Relaxed structures from a DFT study of Ge on P's site in free-standing monolayer phosphorene

They can include metastable forms and reference structures, such as a clean host or a free molecule. Learned potentials proposed many of the starting structures, and made any amorphous part.

A slab (GeP143, charge +1), relaxed in HSE06:
144
Lattice="19.7035 0 0 0 27.4992 0 0 0 18" pbc="T T F"
P 1.707 25.599 7.647
P 17.997 25.599 7.646
P 0 26.98 7.602
P 4.961 25.622 7.787
P 8.225 25.601 7.823
P 11.479 25.6 7.823
P 14.743 25.622 7.786
P 3.327 27.112 7.763
P 6.605 27.094 7.814
P 9.852 27.084 7.83
P 13.099 27.093 7.813
P 16.377 27.111 7.762
P 4.925 2.764 8.047
P 8.208 2.782 7.999
P 11.496 2.782 7.998
P 14.778 2.764 8.046
P 8.203 20.981 8.036
P 11.5 20.981 8.036
P 9.852 22.446 7.952
P 0 22.482 8.002
P 3.276 22.488 8.008
P 6.564 22.458 7.965
P 13.14 22.458 7.964
P 16.427 22.488 8.008
P 6.559 4.242 8.127
P 13.145 4.243 8.127
P 9.852 4.252 8.094
P 1.639 21.03 8.092
P 4.907 21.01 8.079
P 14.797 21.01 8.078
P 18.065 21.03 8.092
P 1.638 2.694 8.198
P 18.066 2.694 8.198
P 3.256 4.189 8.222
P 16.448 4.189 8.221
P 4.919 16.45 8.217
P 8.206 16.444 8.207
P 11.498 16.444 8.207
P 14.785 16.45 8.217
P 1.64 16.457 8.224
P 18.064 16.457 8.224
P 0 17.922 8.214
P 3.281 17.921 8.203
P 6.563 17.915 8.181
P 9.852 17.91 8.17
P 13.141 17.915 8.181
P 16.422 17.921 8.203
P 0 4.143 8.28
P 1.64 7.251 8.334
P 4.92 7.273 8.288
P 8.208 7.291 8.252
P 11.496 7.292 8.252
P 14.784 7.273 8.287
P 18.064 7.251 8.334
P 0 8.714 8.316
P 3.271 8.727 8.307
P 6.557 8.749 8.279
P 13.147 8.75 8.279
P 16.433 8.727 8.307
P 9.852 8.759 8.271
P 1.642 11.855 8.285
P 4.924 11.857 8.278
P 8.209 11.86 8.271
P 11.495 11.86 8.27
P 14.78 11.857 8.278
P 18.062 11.855 8.285
P 0 13.321 8.269
P 3.281 13.324 8.266
P 6.565 13.327 8.259
P 9.852 13.329 8.256
P 13.139 13.327 8.259
P 16.422 13.324 8.266
Ge 0 0.205 9.831
P 1.638 24.962 9.773
P 18.066 24.962 9.773
P 3.366 0.271 9.908
P 6.619 0.329 9.924
P 13.085 0.329 9.924
P 16.338 0.271 9.908
P 9.852 0.354 9.933
P 8.22 24.837 9.927
P 11.484 24.837 9.927
P 4.956 24.891 9.901
P 14.748 24.891 9.9
P 4.967 1.756 10.042
P 8.224 1.819 10.012
P 11.48 1.819 10.012
P 14.737 1.756 10.042
P 6.565 23.389 9.993
P 9.852 23.362 9.987
P 13.139 23.389 9.992
P 0 23.529 10.007
P 3.27 23.485 10.03
P 16.434 23.485 10.029
P 1.749 1.69 10.231
P 17.954 1.691 10.231
P 9.852 4.935 10.224
P 6.571 18.802 10.232
P 9.852 18.801 10.22
P 13.133 18.802 10.232
P 1.642 20.277 10.199
P 4.93 20.276 10.19
P 8.211 20.273 10.157
P 11.493 20.273 10.156
P 14.774 20.276 10.189
P 18.062 20.277 10.199
P 3.303 4.934 10.328
P 6.58 4.932 10.254
P 13.124 4.933 10.254
P 16.401 4.934 10.327
P 4.942 6.407 10.346
P 8.216 6.409 10.305
P 11.488 6.409 10.305
P 14.761 6.407 10.345
P 0 14.183 10.332
P 3.285 14.182 10.33
P 6.569 14.182 10.324
P 9.852 14.184 10.321
P 13.135 14.182 10.324
P 16.419 14.182 10.33
P 1.642 15.649 10.312
P 18.062 15.649 10.312
P 4.926 15.652 10.307
P 8.21 15.655 10.299
P 11.494 15.655 10.299
P 14.778 15.652 10.307
P 0 18.812 10.264
P 3.285 18.81 10.255
P 16.419 18.81 10.254
P 0 4.926 10.371
P 1.649 6.393 10.398
P 18.055 6.393 10.398
P 0 9.573 10.384
P 3.286 9.574 10.379
P 6.568 9.57 10.359
P 9.852 9.571 10.352
P 13.136 9.57 10.359
P 16.418 9.573 10.378
P 1.642 11.04 10.367
P 4.928 11.043 10.36
P 8.21 11.043 10.352
P 11.494 11.043 10.352
P 14.776 11.043 10.36
P 18.062 11.04 10.367

A slab (GeP143, net moment 1 μB), relaxed in HSE06:
144
Lattice="19.7035 0 0 0 27.4992 0 0 0 18" pbc="T T F"
P 1.684 25.574 7.84
P 18.02 25.574 7.841
P 0 26.978 7.828
P 4.928 2.733 7.935
P 8.21 2.743 7.895
P 11.495 2.743 7.897
P 14.775 2.733 7.938
P 6.563 4.208 7.948
P 9.852 4.213 7.926
P 13.141 4.208 7.95
P 4.931 25.607 7.9
P 8.214 25.584 7.887
P 11.49 25.584 7.888
P 14.773 25.607 7.902
P 3.296 27.087 7.895
P 6.583 27.065 7.87
P 9.852 27.057 7.863
P 13.121 27.065 7.872
P 16.407 27.087 7.897
P 3.272 4.188 8.004
P 16.432 4.188 8.006
P 4.926 7.303 8.018
P 8.209 7.314 7.998
P 11.495 7.314 7.999
P 14.778 7.302 8.021
P 3.274 8.759 8.046
P 6.563 8.779 8.026
P 9.852 8.782 8.021
P 13.141 8.779 8.028
P 16.43 8.759 8.048
P 1.639 21.019 8.041
P 4.92 21.003 8.032
P 8.207 20.996 8.015
P 11.497 20.996 8.016
P 14.784 21.003 8.034
P 18.064 21.019 8.042
P 0 22.486 8.012
P 3.286 22.478 8.004
P 6.566 22.466 7.978
P 9.852 22.461 7.971
P 13.138 22.467 7.98
P 16.418 22.478 8.007
P 1.653 2.688 8.085
P 18.051 2.688 8.086
P 0 4.137 8.071
P 1.64 7.281 8.052
P 18.064 7.281 8.053
P 0 8.751 8.055
P 1.641 11.876 8.075
P 4.923 11.879 8.067
P 8.209 11.882 8.062
P 11.495 11.882 8.063
P 14.781 11.879 8.07
P 18.063 11.876 8.077
P 0 13.344 8.088
P 3.281 13.346 8.084
P 6.565 13.349 8.077
P 13.139 13.349 8.079
P 16.423 13.346 8.085
P 9.852 13.351 8.074
P 4.922 16.448 8.088
P 8.208 16.445 8.083
P 11.496 16.445 8.084
P 14.782 16.448 8.091
P 1.64 16.451 8.094
P 18.063 16.451 8.095
P 0 17.919 8.094
P 3.282 17.918 8.087
P 6.566 17.914 8.077
P 9.852 17.912 8.072
P 13.138 17.914 8.079
P 16.422 17.918 8.089
P 6.608 0.392 9.943
P 9.852 0.401 9.934
P 13.095 0.392 9.945
P 1.651 24.851 9.947
P 18.053 24.851 9.948
Ge 0 0.326 10.028
P 3.35 0.379 9.995
P 16.354 0.378 9.997
P 4.974 1.844 9.985
P 14.73 1.844 9.987
P 8.226 1.87 9.951
P 11.478 1.87 9.953
P 6.577 4.985 10.043
P 9.852 4.985 10.023
P 13.127 4.985 10.045
P 6.571 23.347 10.029
P 9.852 23.339 10.024
P 13.133 23.348 10.031
P 4.941 24.827 9.996
P 8.215 24.81 9.984
P 11.489 24.81 9.986
P 14.763 24.827 9.998
P 0 4.981 10.133
P 3.303 4.988 10.087
P 16.401 4.988 10.089
P 1.65 6.447 10.124
P 18.054 6.447 10.126
P 4.941 6.46 10.085
P 8.215 6.456 10.06
P 11.489 6.456 10.061
P 14.763 6.46 10.087
P 0 9.566 10.135
P 3.286 9.567 10.129
P 6.57 9.57 10.115
P 9.852 9.571 10.111
P 13.134 9.57 10.117
P 16.418 9.567 10.131
P 1.643 11.035 10.145
P 4.927 11.038 10.136
P 8.21 11.041 10.13
P 11.493 11.04 10.131
P 14.777 11.038 10.138
P 18.062 11.035 10.146
P 6.57 18.757 10.145
P 9.852 18.758 10.14
P 13.134 18.757 10.148
P 1.642 20.233 10.132
P 4.929 20.229 10.126
P 8.21 20.228 10.113
P 11.493 20.228 10.114
P 14.775 20.229 10.129
P 18.062 20.233 10.133
P 0 23.4 10.056
P 3.287 23.371 10.056
P 16.417 23.371 10.059
P 1.756 1.866 10.163
P 17.947 1.866 10.165
P 0 14.158 10.169
P 3.284 14.158 10.165
P 6.568 14.158 10.159
P 9.852 14.158 10.157
P 13.136 14.158 10.161
P 16.42 14.158 10.167
P 1.642 15.627 10.171
P 4.926 15.628 10.166
P 8.21 15.629 10.161
P 11.494 15.629 10.162
P 14.778 15.628 10.168
P 18.062 15.627 10.172
P 0 18.764 10.162
P 3.284 18.763 10.155
P 16.42 18.763 10.157

A slab (GeP143, net moment 1 μB), relaxed in HSE06:
144
Lattice="19.7035 0 0 0 27.4992 0 0 0 18" pbc="T T F"
P 1.683 25.581 7.832
P 18.021 25.581 7.832
P 0 26.985 7.836
P 4.929 2.723 7.936
P 8.21 2.733 7.896
P 11.494 2.733 7.897
P 14.775 2.723 7.937
P 6.564 4.198 7.939
P 9.852 4.203 7.916
P 13.14 4.198 7.939
P 8.207 21.008 7.939
P 11.497 21.008 7.939
P 3.286 22.49 7.949
P 6.566 22.48 7.924
P 9.852 22.475 7.917
P 13.137 22.48 7.924
P 16.418 22.49 7.949
P 4.93 25.615 7.889
P 8.214 25.591 7.874
P 11.49 25.591 7.874
P 14.774 25.615 7.889
P 3.295 27.093 7.898
P 6.583 27.071 7.871
P 9.852 27.063 7.862
P 13.121 27.071 7.871
P 16.409 27.093 7.898
P 3.272 4.179 7.994
P 16.431 4.179 7.994
P 1.64 7.266 8.005
P 4.926 7.286 7.973
P 8.209 7.297 7.952
P 11.495 7.297 7.952
P 14.778 7.286 7.973
P 18.064 7.266 8.005
P 0 8.736 7.988
P 3.275 8.743 7.98
P 16.429 8.743 7.98
P 6.563 8.762 7.96
P 9.852 8.765 7.955
P 13.141 8.762 7.96
P 1.641 11.865 7.971
P 4.924 11.868 7.964
P 8.209 11.871 7.959
P 11.495 11.871 7.959
P 14.78 11.868 7.964
P 18.063 11.865 7.971
P 0 13.334 7.971
P 3.281 13.336 7.968
P 6.565 13.338 7.962
P 9.852 13.34 7.959
P 13.139 13.338 7.962
P 16.423 13.336 7.968
P 4.923 16.45 7.969
P 8.208 16.447 7.963
P 11.496 16.447 7.963
P 14.781 16.45 7.969
P 1.641 16.452 7.973
P 18.063 16.452 7.973
P 0 17.921 7.979
P 3.282 17.92 7.974
P 6.566 17.917 7.966
P 9.852 17.915 7.96
P 13.138 17.917 7.966
P 16.422 17.92 7.975
P 1.64 21.03 7.963
P 4.921 21.015 7.955
P 14.783 21.015 7.955
P 18.064 21.03 7.964
P 0 22.497 7.955
P 1.653 2.68 8.086
P 18.05 2.68 8.086
P 0 4.128 8.063
P 6.609 0.389 9.947
P 9.852 0.397 9.937
P 13.095 0.389 9.948
P 1.651 24.83 9.928
P 18.053 24.83 9.928
Ge 0 0.333 10.036
P 3.35 0.377 10.002
P 16.354 0.377 10.002
P 4.974 1.843 9.989
P 14.73 1.843 9.99
P 8.227 1.868 9.956
P 11.477 1.868 9.956
P 6.577 4.995 10.026
P 9.852 4.994 10.006
P 13.127 4.995 10.026
P 8.215 6.466 10.026
P 11.489 6.466 10.026
P 6.57 9.58 10.038
P 9.852 9.581 10.034
P 13.134 9.581 10.038
P 1.642 11.046 10.05
P 4.927 11.048 10.042
P 14.777 11.048 10.042
P 18.061 11.046 10.05
P 8.21 11.051 10.036
P 11.493 11.051 10.036
P 0 14.157 10.048
P 3.284 14.157 10.046
P 6.568 14.157 10.041
P 9.852 14.157 10.038
P 13.136 14.157 10.041
P 16.42 14.157 10.046
P 1.642 15.625 10.049
P 4.926 15.626 10.045
P 8.21 15.627 10.04
P 11.494 15.627 10.04
P 14.778 15.626 10.045
P 18.062 15.625 10.049
P 6.57 18.742 10.042
P 9.852 18.743 10.035
P 13.134 18.742 10.042
P 1.642 20.216 10.044
P 4.929 20.213 10.039
P 8.211 20.213 10.026
P 11.493 20.213 10.026
P 14.775 20.213 10.039
P 18.062 20.216 10.044
P 6.571 23.331 9.988
P 9.852 23.323 9.982
P 13.133 23.331 9.988
P 0 23.377 10.014
P 3.288 23.35 10.014
P 16.415 23.35 10.015
P 4.94 24.81 9.975
P 8.215 24.795 9.962
P 11.489 24.795 9.963
P 14.764 24.81 9.976
P 0 4.993 10.115
P 3.303 4.999 10.069
P 16.401 4.999 10.069
P 1.65 6.459 10.088
P 4.941 6.471 10.051
P 14.763 6.471 10.051
P 18.054 6.459 10.088
P 0 9.577 10.057
P 3.285 9.578 10.052
P 16.418 9.578 10.052
P 0 18.747 10.055
P 3.284 18.747 10.05
P 16.42 18.747 10.05
P 1.76 1.87 10.168
P 17.944 1.87 10.168

A slab (GeP143, charge -1), relaxed in HSE06:
144
Lattice="19.7035 0 0 0 27.4992 0 0 0 18" pbc="T T F"
P 8.21 2.727 7.749
P 11.494 2.727 7.749
P 9.852 4.194 7.75
P 8.209 7.305 7.749
P 11.495 7.305 7.749
P 9.852 8.773 7.75
P 4.923 11.868 7.747
P 8.209 11.873 7.744
P 11.495 11.873 7.744
P 14.781 11.868 7.748
P 3.28 13.335 7.749
P 6.564 13.339 7.745
P 9.852 13.341 7.743
P 13.14 13.338 7.745
P 16.424 13.335 7.749
P 4.922 16.449 7.749
P 8.209 16.445 7.746
P 11.495 16.445 7.746
P 14.782 16.449 7.749
P 6.567 17.915 7.75
P 9.852 17.913 7.747
P 13.137 17.915 7.75
P 9.852 27.061 7.748
P 4.927 2.72 7.783
P 14.777 2.72 7.783
P 3.273 4.179 7.801
P 6.564 4.19 7.767
P 13.14 4.19 7.767
P 16.431 4.179 7.801
P 1.639 7.266 7.788
P 4.928 7.292 7.763
P 14.776 7.292 7.763
P 18.065 7.266 7.788
P 0 8.738 7.778
P 3.274 8.745 7.769
P 16.43 8.745 7.769
P 6.564 8.77 7.753
P 13.14 8.77 7.753
P 1.641 11.863 7.753
P 18.063 11.863 7.753
P 0 13.333 7.751
P 1.64 16.452 7.752
P 18.064 16.452 7.752
P 0 17.923 7.754
P 3.282 17.921 7.753
P 16.422 17.921 7.753
P 1.639 21.039 7.774
P 4.924 21.022 7.764
P 8.208 21.02 7.76
P 11.496 21.02 7.76
P 14.78 21.022 7.764
P 18.065 21.039 7.774
P 0 22.511 7.775
P 3.288 22.499 7.777
P 6.567 22.489 7.763
P 9.852 22.485 7.759
P 13.137 22.489 7.763
P 16.416 22.499 7.777
P 1.637 25.62 7.811
P 4.907 25.621 7.806
P 8.206 25.596 7.762
P 11.498 25.596 7.762
P 14.797 25.621 7.806
P 18.067 25.619 7.811
P 3.272 27.094 7.845
P 6.567 27.067 7.769
P 13.137 27.067 7.769
P 16.432 27.094 7.845
P 1.658 2.674 7.923
P 18.046 2.674 7.923
P 0 4.121 7.87
P 0 27.075 7.933
P 6.598 0.417 9.83
P 9.852 0.414 9.813
P 13.106 0.417 9.83
P 8.226 1.883 9.816
P 11.478 1.883 9.816
P 6.576 5.018 9.841
P 9.852 5.018 9.825
P 13.128 5.018 9.841
P 4.935 6.487 9.844
P 8.214 6.487 9.826
P 11.49 6.487 9.826
P 14.769 6.487 9.844
P 0 9.579 9.847
P 3.284 9.581 9.841
P 6.57 9.589 9.829
P 9.852 9.592 9.827
P 13.134 9.589 9.829
P 16.419 9.581 9.841
P 1.642 11.049 9.833
P 18.062 11.049 9.833
P 4.924 11.053 9.827
P 8.21 11.06 9.823
P 11.494 11.06 9.823
P 14.78 11.053 9.827
P 0 14.158 9.828
P 3.282 14.158 9.826
P 6.566 14.157 9.822
P 9.852 14.157 9.821
P 13.138 14.157 9.823
P 16.421 14.158 9.826
P 1.641 15.627 9.828
P 4.924 15.626 9.825
P 8.209 15.625 9.823
P 11.495 15.625 9.823
P 14.78 15.626 9.826
P 18.063 15.627 9.828
P 0 18.736 9.835
P 3.282 18.734 9.833
P 6.568 18.726 9.83
P 9.852 18.726 9.827
P 13.136 18.726 9.83
P 16.422 18.734 9.833
P 1.642 20.205 9.848
P 4.929 20.197 9.839
P 8.21 20.194 9.835
P 11.493 20.194 9.835
P 14.775 20.197 9.839
P 18.062 20.205 9.848
P 6.573 23.305 9.842
P 9.852 23.306 9.835
P 13.131 23.305 9.842
P 8.212 24.774 9.838
P 11.492 24.774 9.838
P 3.319 0.447 9.919
P 16.385 0.447 9.919
P 4.97 1.881 9.852
P 14.734 1.881 9.852
P 0 4.998 9.919
P 3.303 5.008 9.871
P 16.401 5.008 9.871
P 1.648 6.467 9.875
P 18.056 6.467 9.875
P 0 23.318 9.862
P 3.293 23.295 9.863
P 16.41 23.295 9.863
P 1.658 24.772 9.876
P 4.931 24.77 9.871
P 14.772 24.77 9.871
P 18.046 24.772 9.876
P 1.719 1.927 10.009
P 17.985 1.927 10.009
Ge 0 0.28 10.257

A slab (GeP143, charge +1), relaxed in rev-vdW-DF2:
144
Lattice="19.8523 0 0 0 27.2467 0 0 0 18" pbc="T T F"
P 1.688 25.359 7.728
P 18.164 25.359 7.728
P 0 26.799 7.73
P 8.28 25.341 7.81
P 11.572 25.341 7.81
P 4.98 25.364 7.804
P 14.872 25.364 7.804
P 9.926 26.843 7.806
P 3.335 26.872 7.798
P 6.641 26.851 7.801
P 13.211 26.851 7.801
P 16.518 26.872 7.798
P 8.272 2.729 7.921
P 11.58 2.729 7.921
P 0 22.296 7.95
P 3.309 22.288 7.946
P 6.616 22.266 7.918
P 9.926 22.259 7.912
P 13.236 22.266 7.918
P 16.543 22.288 7.946
P 4.967 2.721 7.957
P 14.886 2.721 7.957
P 6.615 4.218 8.019
P 9.926 4.222 7.992
P 13.238 4.218 8.018
P 1.654 11.734 8.035
P 4.961 11.736 8.031
P 8.271 11.739 8.027
P 11.581 11.739 8.027
P 14.892 11.735 8.031
P 18.198 11.734 8.035
P 0 13.224 8.029
P 3.306 13.227 8.029
P 6.614 13.232 8.025
P 9.926 13.235 8.023
P 13.238 13.232 8.025
P 16.546 13.227 8.029
P 1.652 16.304 8.046
P 4.957 16.297 8.044
P 8.269 16.291 8.039
P 11.583 16.291 8.039
P 14.895 16.297 8.044
P 18.2 16.304 8.046
P 9.926 17.781 8.043
P 1.65 20.814 8.013
P 4.952 20.787 8.003
P 8.268 20.768 7.979
P 11.584 20.768 7.979
P 14.9 20.787 8.003
P 18.203 20.814 8.013
P 1.658 2.653 8.107
P 18.194 2.653 8.107
P 0 4.124 8.147
P 3.287 4.178 8.088
P 16.565 4.178 8.087
P 1.653 7.154 8.142
P 4.961 7.179 8.102
P 8.272 7.199 8.072
P 11.581 7.199 8.072
P 14.891 7.179 8.102
P 18.199 7.154 8.142
P 0 8.64 8.094
P 3.296 8.653 8.087
P 6.61 8.681 8.064
P 9.926 8.692 8.061
P 13.243 8.681 8.064
P 16.556 8.653 8.087
P 0 17.792 8.073
P 3.306 17.791 8.067
P 6.614 17.785 8.052
P 13.238 17.785 8.052
P 16.546 17.791 8.067
P 6.66 0.339 9.941
P 9.926 0.35 9.944
P 13.192 0.339 9.941
P 1.663 24.686 9.882
P 18.189 24.686 9.882
P 3.375 0.322 9.963
P 16.477 0.322 9.962
P 5.01 1.805 10.032
P 8.288 1.84 10.003
P 11.564 1.84 10.003
P 14.842 1.805 10.032
P 6.619 23.13 10.012
P 9.926 23.115 10.007
P 13.234 23.13 10.011
P 0 23.226 10.041
P 3.307 23.184 10.042
P 16.545 23.184 10.042
P 4.986 24.642 9.95
P 8.278 24.61 9.955
P 11.574 24.61 9.955
P 14.867 24.642 9.95
Ge 0 0.184 10.056
P 8.273 20.07 10.133
P 11.579 20.07 10.133
P 1.754 1.786 10.209
P 18.098 1.786 10.209
P 3.33 4.905 10.23
P 6.63 4.909 10.174
P 9.926 4.91 10.15
P 13.222 4.909 10.174
P 16.522 4.905 10.23
P 4.978 6.407 10.226
P 8.278 6.41 10.194
P 11.574 6.41 10.194
P 14.875 6.407 10.226
P 0 9.482 10.203
P 3.31 9.484 10.199
P 6.618 9.484 10.184
P 9.926 9.487 10.182
P 13.235 9.484 10.184
P 16.543 9.484 10.199
P 1.654 10.971 10.168
P 4.963 10.976 10.164
P 8.27 10.98 10.16
P 11.582 10.98 10.16
P 14.889 10.976 10.164
P 18.199 10.971 10.168
P 0 14.008 10.154
P 3.308 14.007 10.154
P 6.617 14.007 10.153
P 9.926 14.008 10.151
P 13.236 14.007 10.152
P 16.544 14.007 10.154
P 1.654 15.496 10.167
P 4.962 15.499 10.166
P 8.27 15.502 10.163
P 11.582 15.502 10.163
P 14.891 15.499 10.166
P 18.199 15.496 10.167
P 0 18.589 10.194
P 3.307 18.586 10.187
P 6.619 18.575 10.173
P 9.926 18.572 10.164
P 13.234 18.575 10.173
P 16.545 18.586 10.187
P 1.654 20.079 10.158
P 4.967 20.074 10.151
P 14.885 20.074 10.151
P 18.198 20.079 10.158
P 0 4.892 10.272
P 1.661 6.385 10.271
P 18.192 6.385 10.271

A slab (GeP143, net moment 1 μB), relaxed in rev-vdW-DF2:
144
Lattice="19.8523 0 0 0 27.2467 0 0 0 18" pbc="T T F"
P 8.273 2.695 7.817
P 11.579 2.696 7.816
P 14.883 2.689 7.85
P 9.926 4.189 7.836
P 8.27 20.797 7.844
P 11.582 20.797 7.843
P 3.314 22.305 7.85
P 6.617 22.294 7.83
P 9.926 22.289 7.825
P 13.235 22.293 7.829
P 16.538 22.306 7.849
P 8.273 25.341 7.8
P 11.579 25.341 7.799
P 1.668 25.363 7.809
P 4.959 25.364 7.829
P 14.893 25.364 7.828
P 18.185 25.363 7.808
P 6.626 26.842 7.8
P 9.926 26.836 7.787
P 13.226 26.842 7.799
P 3.314 26.866 7.849
P 16.538 26.866 7.848
P 4.969 2.689 7.85
P 3.297 4.164 7.902
P 6.616 4.186 7.857
P 13.236 4.186 7.856
P 16.556 4.164 7.902
P 1.652 7.175 7.92
P 4.966 7.202 7.885
P 8.272 7.219 7.865
P 11.58 7.219 7.865
P 14.887 7.202 7.885
P 18.2 7.175 7.92
P 0 8.665 7.898
P 3.297 8.676 7.891
P 6.613 8.706 7.872
P 9.926 8.712 7.869
P 13.239 8.707 7.872
P 16.555 8.676 7.891
P 1.653 11.737 7.872
P 4.96 11.74 7.867
P 8.271 11.745 7.865
P 11.581 11.745 7.865
P 14.892 11.74 7.868
P 18.199 11.737 7.872
P 0 13.228 7.87
P 3.305 13.231 7.869
P 6.614 13.235 7.866
P 9.926 13.239 7.865
P 13.239 13.235 7.866
P 16.547 13.231 7.869
P 1.652 16.287 7.869
P 4.959 16.281 7.867
P 8.27 16.274 7.865
P 11.582 16.274 7.864
P 14.894 16.281 7.867
P 18.2 16.287 7.869
P 0 17.778 7.877
P 3.307 17.776 7.872
P 6.617 17.77 7.865
P 9.926 17.766 7.86
P 13.236 17.77 7.864
P 16.545 17.776 7.872
P 1.65 20.828 7.863
P 4.96 20.804 7.854
P 14.892 20.804 7.854
P 18.202 20.829 7.863
P 0 22.319 7.86
P 0 26.814 7.873
P 1.667 2.637 7.999
P 18.185 2.637 7.999
P 0 4.104 7.968
P 6.653 0.38 9.92
P 9.926 0.38 9.908
P 13.199 0.38 9.919
P 8.289 1.875 9.925
P 11.563 1.875 9.924
P 6.623 23.088 9.948
P 9.926 23.085 9.942
P 13.229 23.089 9.948
P 1.671 24.6 9.937
P 8.276 24.58 9.932
P 11.576 24.58 9.931
P 18.182 24.6 9.937
P 3.361 0.394 9.986
P 16.491 0.394 9.986
P 5.012 1.862 9.957
P 14.84 1.862 9.956
P 3.332 4.932 10.028
P 6.628 4.939 9.991
P 9.926 4.94 9.972
P 13.224 4.939 9.99
P 16.521 4.932 10.028
P 4.976 6.435 10.01
P 8.277 6.436 9.988
P 11.575 6.436 9.988
P 14.876 6.434 10.01
P 0 9.473 10.014
P 3.31 9.475 10.01
P 6.619 9.48 9.998
P 9.926 9.483 9.996
P 13.233 9.48 9.998
P 16.543 9.475 10.01
P 1.654 10.963 10
P 4.962 10.969 9.995
P 8.271 10.977 9.992
P 11.581 10.976 9.993
P 14.891 10.969 9.995
P 18.199 10.963 10
P 0 14.012 9.995
P 3.307 14.011 9.994
P 6.615 14.01 9.992
P 9.926 14.01 9.993
P 13.237 14.01 9.993
P 16.545 14.011 9.994
P 1.654 15.502 9.994
P 4.961 15.503 9.993
P 8.271 15.503 9.992
P 11.582 15.503 9.992
P 14.891 15.503 9.993
P 18.199 15.502 9.994
P 6.619 18.548 9.989
P 9.926 18.547 9.984
P 13.234 18.548 9.989
P 0 18.563 10.002
P 3.307 18.559 9.997
P 16.545 18.559 9.996
P 4.967 20.046 9.986
P 8.273 20.043 9.977
P 11.579 20.043 9.977
P 14.885 20.046 9.985
P 1.655 20.052 9.992
P 18.198 20.052 9.992
P 0 23.131 9.984
P 3.318 23.099 9.973
P 16.534 23.099 9.973
P 4.977 24.588 9.955
P 14.875 24.588 9.954
P 1.745 1.885 10.121
P 18.107 1.885 10.122
P 0 4.918 10.074
P 1.661 6.409 10.05
P 18.191 6.409 10.05
Ge 0 0.247 10.213

A slab (GeP143, charge -1), relaxed in rev-vdW-DF2:
144
Lattice="19.8523 0 0 0 27.2467 0 0 0 18" pbc="T T F"
P 8.273 2.685 7.739
P 11.58 2.685 7.741
P 9.926 4.177 7.745
P 8.271 7.223 7.744
P 11.581 7.223 7.745
P 9.926 8.715 7.748
P 1.652 11.734 7.748
P 4.959 11.739 7.742
P 8.271 11.746 7.739
P 11.582 11.745 7.739
P 14.894 11.739 7.743
P 18.2 11.734 7.748
P 0 13.229 7.745
P 3.303 13.231 7.742
P 6.612 13.234 7.739
P 9.927 13.239 7.737
P 13.24 13.234 7.739
P 16.549 13.231 7.743
P 1.651 16.28 7.738
P 4.958 16.278 7.734
P 8.27 16.272 7.73
P 11.582 16.272 7.73
P 14.895 16.278 7.734
P 18.2 16.28 7.738
P -0.001 17.776 7.73
P 3.305 17.774 7.73
P 6.616 17.767 7.728
P 9.926 17.763 7.726
P 13.236 17.767 7.728
P 16.547 17.774 7.73
P 4.962 20.81 7.742
P 8.27 20.807 7.737
P 11.582 20.808 7.736
P 14.892 20.81 7.741
P 0 22.327 7.742
P 3.313 22.312 7.748
P 6.616 22.302 7.739
P 9.926 22.297 7.735
P 13.236 22.301 7.737
P 16.54 22.312 7.746
P 8.268 25.342 7.744
P 11.583 25.343 7.742
P 9.925 26.832 7.732
P 13.235 26.838 7.75
P 4.967 2.679 7.769
P 14.886 2.68 7.769
P 3.301 4.164 7.794
P 6.615 4.173 7.76
P 13.236 4.173 7.762
P 16.552 4.164 7.797
P 1.65 7.178 7.783
P 4.966 7.207 7.758
P 14.886 7.207 7.758
P 18.202 7.177 7.784
P 0 8.674 7.778
P 3.297 8.682 7.769
P 6.614 8.712 7.75
P 13.24 8.712 7.75
P 16.556 8.682 7.769
P 1.65 20.829 7.754
P 18.202 20.828 7.753
P 1.65 25.365 7.794
P 4.946 25.365 7.789
P 14.907 25.367 7.785
P 18.204 25.367 7.794
P 6.617 26.836 7.752
P 3.299 26.861 7.822
P 16.554 26.864 7.821
P 1.67 2.633 7.908
P 18.182 2.633 7.906
P 0.001 4.104 7.865
P 0.002 26.844 7.905
P 9.926 0.388 9.847
P 3.344 0.426 9.947
P 6.647 0.393 9.862
P 13.206 0.391 9.861
P 16.508 0.424 9.944
P 5.008 1.88 9.884
P 8.288 1.882 9.853
P 11.565 1.881 9.855
P 14.844 1.879 9.884
P 3.329 4.941 9.914
P 16.523 4.941 9.918
P 6.626 4.953 9.884
P 9.926 4.955 9.869
P 13.227 4.954 9.885
P 1.66 6.421 9.918
P 4.973 6.447 9.885
P 8.275 6.447 9.869
P 11.577 6.448 9.869
P 14.88 6.446 9.885
P 18.192 6.422 9.919
P 0 9.471 9.897
P 3.309 9.474 9.889
P 6.619 9.484 9.875
P 9.926 9.488 9.873
P 13.234 9.484 9.875
P 16.544 9.474 9.889
P 1.653 10.966 9.878
P 4.96 10.971 9.87
P 8.271 10.98 9.867
P 11.581 10.979 9.867
P 14.893 10.971 9.871
P 18.199 10.965 9.878
P 0 14.013 9.869
P 3.306 14.013 9.866
P 6.614 14.013 9.862
P 9.926 14.012 9.862
P 13.238 14.012 9.862
P 16.546 14.013 9.867
P 1.653 15.507 9.866
P 4.96 15.506 9.861
P 8.27 15.504 9.858
P 11.582 15.504 9.858
P 14.892 15.506 9.862
P 18.199 15.507 9.867
P 0 18.547 9.86
P 3.306 18.546 9.858
P 6.617 18.536 9.855
P 9.927 18.535 9.852
P 13.235 18.537 9.854
P 16.546 18.546 9.858
P 1.653 20.041 9.878
P 4.965 20.032 9.865
P 8.272 20.027 9.86
P 11.58 20.028 9.859
P 14.887 20.033 9.865
P 18.199 20.042 9.878
P -0.002 23.085 9.88
P 3.319 23.058 9.884
P 6.624 23.069 9.868
P 9.927 23.071 9.86
P 13.229 23.07 9.865
P 16.534 23.06 9.882
P 1.671 24.559 9.906
P 4.969 24.558 9.902
P 8.275 24.563 9.867
P 11.578 24.564 9.865
P 14.883 24.56 9.898
P 18.18 24.563 9.906
P 1.732 1.926 10.033
P 18.121 1.925 10.03
P -0.001 4.927 9.966
Ge 0.001 0.253 10.274
